Relaxed structures: P-3m1 Ta2C(01-11) on Cmcm YGe(010)

3 cells of Ta2C(01-11) on 3 of YGe(010), with [1-213] along [101]; the film is strained by +0.4% and −3.7% in the plane and +1.0% along its normal. The learned potential PET-MAD placed the film on the substrate, for up to three pairs of terminations. DFT then relaxed up to 6 Å on each side of the interface, with the rest of the substrate held and the rest of the film rigid, and the same atoms of each slab alone.

The interface (15 C, 18 Ge, 30 Ta and 18 Y atoms), relaxed in r2SCAN+rVV10:
81
Lattice="3.9422 4.2763 0 -7.8845 4.2763 0 0 0 40.32" pbc="T T F"
Ge -6.905 4.275 7.247
Ge -2.963 4.275 7.247
Ge 0.979 4.275 7.247
Y -0.992 2.137 7.476
Y -4.934 6.414 7.476
Y -0.992 6.414 7.476
Y -6.9 4.274 10.067
Y -2.958 4.274 10.067
Y 0.985 4.274 10.067
Ge -0.986 2.138 10.686
Ge -4.928 6.414 10.686
Ge -0.986 6.414 10.686
Ge -2.957 2.138 12.457
Ge 0.986 2.138 12.457
Ge -2.957 6.414 12.457
Y -4.928 4.276 13.032
Y -0.986 4.276 13.032
Y 2.957 4.276 13.032
Y -2.957 2.138 15.416
Y 0.986 2.138 15.416
Y -2.957 6.414 15.416
Ge -4.928 4.276 15.991
Ge -0.986 4.276 15.991
Ge 2.957 4.276 15.991
Ge 0.927 4.231 17.826
Ge -6.882 4.282 17.77
Ge -2.923 4.309 17.806
Y -1.048 2.066 18.393
Y -4.906 6.429 18.352
Y -0.948 6.47 18.395
Y -6.855 4.205 20.716
Y -2.692 4.657 20.847
Y 0.659 4.001 20.92
Ge -1.125 1.675 21.265
Ge -0.652 6.727 21.383
Ge -4.961 6.428 21.475
Ta 0.787 1.537 23.375
Ta -1.869 2.915 23.42
Ta -4.528 4.334 23.383
C 0.199 3.565 23.464
C -2.499 4.912 23.467
Ta 2.27 4.164 23.634
C -5.082 6.372 23.646
Ta -3.041 6.973 23.628
Ta -0.466 5.531 23.731
Ta 0.114 3.365 25.723
Ta -2.531 4.787 25.742
Ta -5.152 6.215 25.763
C 2.148 4.011 25.861
C -0.49 5.426 25.897
C -3.116 6.858 25.858
Ta 0.246 0.37 26.056
Ta -2.39 1.796 26.061
Ta -5.018 3.224 26.058
Ta 2.038 3.811 28.078
Ta -0.591 5.237 28.078
Ta -3.219 6.662 28.078
C 0.141 0.181 28.27
C -2.487 1.607 28.27
C -5.115 3.032 28.27
Ta -0.441 2.254 28.462
Ta -3.069 3.679 28.462
Ta -5.698 5.104 28.462
Ta 1.336 5.666 30.48
Ta -1.292 7.091 30.48
Ta -3.92 8.516 30.48
C -0.558 2.037 30.663
C -3.186 3.463 30.663
C -5.814 4.888 30.663
Ta 1.486 2.681 30.779
Ta -1.142 4.106 30.779
Ta -3.771 5.532 30.779
Ta -0.617 1.916 32.798
Ta -3.245 3.341 32.798
Ta -5.873 4.767 32.798
C 1.409 2.522 33.101
C -1.219 3.948 33.101
Ta 0.797 4.533 33.061
C -3.847 5.373 33.101
Ta -1.832 5.958 33.061
Ta -4.46 7.383 33.061

The strained slab of P-3m1 Ta2C(01-11) alone (15 C and 30 Ta atoms), relaxed in r2SCAN+rVV10:
45
Lattice="3.9422 4.2763 0 -7.8845 4.2763 0 0 0 23.04" pbc="T T F"
C 0.193 3.527 6.635
C -2.435 4.953 6.635
C -5.063 6.378 6.635
Ta 0.795 1.492 6.709
Ta -1.833 2.917 6.709
Ta -4.462 4.342 6.709
Ta 2.21 4.117 6.985
Ta -0.418 5.542 6.985
Ta -3.046 6.968 6.986
Ta 0.106 3.339 8.985
Ta -2.522 4.765 8.985
Ta -5.151 6.19 8.985
C 2.141 3.984 9.146
C -0.487 5.409 9.146
C -3.115 6.835 9.146
Ta 0.241 0.358 9.323
Ta -2.387 1.783 9.323
Ta -5.016 3.208 9.323
Ta 2.033 3.787 11.329
Ta -0.595 5.213 11.329
Ta -3.223 6.638 11.329
C 0.137 0.157 11.521
C -2.491 1.583 11.521
C -5.12 3.008 11.521
Ta -0.446 2.229 11.713
Ta -3.074 3.655 11.713
Ta -5.702 5.08 11.713
Ta 1.332 5.641 13.731
Ta -1.296 7.067 13.731
Ta -3.924 8.492 13.731
C -0.562 2.013 13.913
C -3.191 3.439 13.913
C -5.819 4.864 13.913
Ta 1.481 2.657 14.03
Ta -1.147 4.082 14.03
Ta -3.775 5.508 14.03
Ta -0.621 1.892 16.049
Ta -3.249 3.317 16.049
Ta -5.877 4.743 16.049
Ta 0.792 4.508 16.312
Ta -1.836 5.934 16.312
Ta -4.464 7.359 16.312
C 1.405 2.498 16.352
C -1.223 3.924 16.352
C -3.852 5.349 16.352

The interface (15 C, 18 Ge, 30 Ta and 18 Y atoms), relaxed in r2SCAN+rVV10:
81
Lattice="3.9422 4.2763 0 -7.8845 4.2763 0 0 0 40.32" pbc="T T F"
Y -6.907 4.282 7.244
Y -2.965 4.282 7.244
Y 0.978 4.282 7.244
Ge -0.993 2.142 7.681
Ge -4.935 6.419 7.681
Ge -0.993 6.419 7.681
Ge -2.961 2.14 9.535
Ge 0.981 2.14 9.535
Ge -2.961 6.416 9.535
Y -4.931 4.277 10.119
Y -0.989 4.277 10.119
Y 2.953 4.277 10.119
Y -2.957 2.138 12.496
Y 0.986 2.138 12.496
Y -2.957 6.414 12.496
Ge -4.928 4.276 13.07
Ge -0.986 4.276 13.07
Ge 2.957 4.276 13.07
Ge -6.899 4.276 14.879
Ge -2.957 4.276 14.879
Ge 0.986 4.276 14.879
Y -0.986 2.138 15.454
Y -4.928 6.415 15.454
Y -0.986 6.414 15.454
Y -6.907 4.275 17.837
Y 1.002 4.27 17.82
Y -2.914 4.245 17.871
Ge -4.9 6.39 18.413
Ge -0.96 6.425 18.396
Ge -0.978 2.123 18.481
Ge 0.935 2.167 20.212
Ge -2.977 6.355 20.185
Y -4.922 4.158 20.767
Y -0.66 4.582 20.813
Y 2.991 4.167 20.886
Ge -2.629 2.365 21.488
Ta 0.414 2.526 23.155
C 2.439 3.207 23.366
C -0.249 4.551 23.395
Ta -2.289 4.024 23.472
Ta -4.862 5.452 23.464
C -2.842 6.04 23.491
Ta -0.808 6.642 23.643
Ta 1.788 5.191 23.68
Ta -3.398 8.063 23.71
Ta 2.326 3.012 25.677
Ta -0.287 4.409 25.679
Ta -2.907 5.87 25.748
C -0.876 6.486 25.842
C 1.746 5.076 25.853
C -3.511 7.932 25.861
Ta -0.145 1.458 26.009
Ta -5.395 4.293 26.045
Ta -2.788 2.86 26.05
Ta 1.644 4.876 28.044
Ta -0.985 6.302 28.044
Ta -3.613 7.727 28.044
C -0.253 1.246 28.236
C -2.881 2.672 28.236
C -5.509 4.097 28.236
Ta -0.835 3.319 28.428
Ta -3.463 4.744 28.428
Ta -6.091 6.17 28.428
Ta -0.372 1.029 30.447
Ta -3 2.454 30.447
Ta -5.628 3.88 30.447
C -0.952 3.103 30.629
C -3.58 4.528 30.629
C -6.208 5.953 30.629
Ta 1.092 3.746 30.746
Ta -1.536 5.171 30.746
Ta -4.164 6.597 30.746
Ta -1.011 2.981 32.764
Ta -3.639 4.407 32.764
Ta -6.267 5.832 32.764
Ta 3.031 4.172 33.028
Ta 0.403 5.598 33.028
Ta -2.226 7.023 33.028
C 1.015 3.588 33.067
C -1.613 5.013 33.067
C -4.241 6.438 33.067
